Relaxed surfaces of TiCoBi (F-43m)

Miller indices refer to the conventional cell with roughly a = 5.9 Å. A slab's termination, or an adsorbate's site, needn't be the most stable one. Unless it was free, the lattice is the bulk crystal's, which may come from another functional.

A (100) slab (10 Bi, 10 Co and 10 Ti atoms), relaxed in PBEsol:
30
Lattice="5.9505 0 0 0 5.9505 0 0 0 29.5761" pbc="T T F"
Co 1.488 4.463 7.673
Bi 3.22 0.245 8.589
Bi 5.705 2.73 8.589
Ti 2.69 3.26 9.077
Ti 0.285 5.666 9.077
Co 1.488 1.488 10.314
Co 4.463 4.463 10.313
Ti 0.042 3.017 11.703
Ti 2.934 5.909 11.703
Bi 5.916 0.034 11.871
Bi 3.01 2.941 11.871
Co 4.463 1.488 13.335
Co 1.488 4.463 13.268
Bi 2.958 0 14.788
Ti 5.939 0 14.788
Bi 0.017 2.975 14.788
Ti 2.986 2.975 14.788
Co 4.463 4.463 16.241
Co 1.488 1.488 16.308
Bi 3.01 3.009 17.705
Bi 5.916 5.917 17.705
Ti 2.934 0.042 17.873
Ti 0.042 2.934 17.873
Co 4.463 1.488 19.263
Co 1.488 4.463 19.262
Ti 0.285 0.285 20.499
Ti 2.69 2.69 20.499
Bi 5.705 3.22 20.987
Bi 3.22 5.705 20.987
Co 1.488 1.488 21.903

A (100) slab (5 Bi, 5 Co and 5 Ti atoms), relaxed in PBEsol with the first 6 atoms held:
15
Lattice="4.2076 0 0 0 4.2076 0 0 0 28.0885" pbc="T T F"
Ti 0 0 11.813
Bi 2.104 2.104 11.813
Co 0 2.104 13.3
Bi 0 0 14.788
Ti 2.104 2.104 14.788
Co 2.104 0 16.276
Co 0 2.104 7.532
Bi 0 0 8.818
Ti 2.104 2.104 8.85
Co 2.104 0 10.345
Bi 2.104 2.104 17.709
Ti 0 0 17.819
Co 0 2.104 19.25
Ti 2.104 2.104 20.543
Bi 0 0 20.944

A (110) slab (7 Bi, 7 Co and 7 Ti atoms), relaxed in PBEsol:
21
Lattice="4.2076 0 0 0 5.9505 0 0 0 27.3228" pbc="T T F"
Bi 0 3.149 7.05
Ti 0 0.145 7.582
Co 2.104 1.53 7.57
Ti 2.104 2.879 9.352
Co 0 4.462 9.389
Bi 2.104 5.855 9.547
Bi 0 2.954 11.518
Co 2.104 1.442 11.591
Ti 0 5.935 11.589
Ti 2.104 2.915 13.661
Co 0 4.418 13.661
Bi 2.104 5.886 13.661
Co 2.104 1.442 15.732
Ti 0 5.935 15.734
Bi 0 2.954 15.805
Bi 2.104 5.855 17.776
Co 0 4.462 17.934
Ti 2.104 2.879 17.971
Ti 0 0.145 19.741
Co 2.104 1.53 19.753
Bi 0 3.149 20.273

A (111) slab (5 Bi, 5 Co and 5 Ti atoms), relaxed in PBEsol with the first 7 atoms held:
15
Lattice="4.2076 0 0 -2.1038 3.6439 0 0 0 30.1597" pbc="T T F"
Co 0 0 11.644
Ti 0 2.429 12.503
Bi 0 0 14.221
Co 0 2.429 15.08
Ti 2.104 1.215 15.939
Bi 0 2.429 17.656
Co 2.104 1.215 18.515
Bi 0 2.429 7.396
Co 2.104 1.215 8.23
Ti 0 0 9.046
Bi 2.104 1.215 10.793
Ti 0 0 19.376
Bi 2.104 1.215 21.105
Co 0 0 21.987
Ti 0 2.429 22.683

A (210) slab (20 Bi, 20 Co and 20 Ti atoms), relaxed in PBEsol:
60
Lattice="5.9505 0 0 0 13.3056 0 0 0 28.0056" pbc="T T F"
Co 4.232 1.805 7.652
Bi 2.55 13.117 7.738
Bi 5.809 6.694 7.811
Ti 2.91 6.738 8.307
Ti 5.57 0.17 8.397
Co 1.594 4.932 8.815
Co 4.371 11.443 8.885
Bi 0.1 2.872 9.149
Bi 2.877 9.39 9.151
Ti 3.061 2.506 9.388
Ti 5.873 9.266 9.433
Co 1.427 0.719 10.025
Co 4.463 7.398 10.013
Ti 0.191 5.403 10.607
Ti 3.072 12.027 10.619
Bi 3.171 5.281 10.762
Bi 0.103 11.938 10.761
Co 4.577 3.256 11.322
Co 1.525 9.92 11.321
Ti 0.026 1.368 11.937
Bi 3.001 1.322 12.019
Bi 0.044 7.968 12.033
Ti 3.013 8.018 11.971
Co 1.575 6 12.662
Co 4.496 12.641 12.691
Bi 0.077 4 13.32
Bi 3.014 10.632 13.329
Ti 3.049 3.977 13.351
Ti 0.037 10.64 13.365
Co 1.546 2.003 14.007
Co 4.521 8.641 13.998
Ti 3.012 0.004 14.64
Bi 0.039 0.013 14.677
Bi 3.052 6.645 14.685
Ti 0.073 6.667 14.655
Co 4.55 4.645 15.343
Co 1.521 11.309 15.315
Ti 0.037 2.627 16.034
Bi 3.019 2.676 15.972
Bi 0.026 9.322 15.986
Ti 3.001 9.277 16.069
Co 4.5 0.724 16.685
Co 1.602 7.389 16.684
Bi 0.196 5.363 17.244
Bi 3.078 12.012 17.244
Ti 3.167 5.241 17.399
Ti 0.097 11.924 17.387
Co 1.487 3.246 17.993
Co 4.402 9.926 17.981
Ti 2.898 1.378 18.573
Ti 0.085 8.138 18.618
Bi 5.852 1.254 18.854
Bi 3.076 7.772 18.857
Co 1.396 12.507 19.121
Co 4.569 5.713 19.191
Ti 2.594 10.475 19.608
Ti 5.885 3.907 19.699
Bi 2.834 3.951 20.195
Bi 5.525 10.833 20.267
Co 1.257 8.839 20.354
